Relaxed surfaces of Se3Cu4 (R-3m)

Miller indices refer to the conventional cell with roughly a = 4.0 Å, c = 28.2 Å. A slab's termination, or an adsorbate's site, needn't be the most stable one. Unless it was free, the lattice is the bulk crystal's, which may come from another functional.

A (0001) slab (8 Cu and 6 Se atoms), relaxed in r2SCAN+rVV10:
14
Lattice="3.8873 0 0 -1.9437 3.3665 0 0 0 30.8237" pbc="T T F"
Se 0 0 7.055
Cu 0 2.244 7.811
Cu 0 0 9.391
Se 0 2.244 10.467
Cu 1.944 1.122 11.533
Cu 0 2.244 13.101
Se 1.944 1.122 13.871
Se 0 2.244 16.953
Cu 1.944 1.122 17.723
Cu 0 2.244 19.291
Se 1.944 1.122 20.357
Cu 0 0 21.433
Cu 1.944 1.122 23.012
Se 0 0 23.769
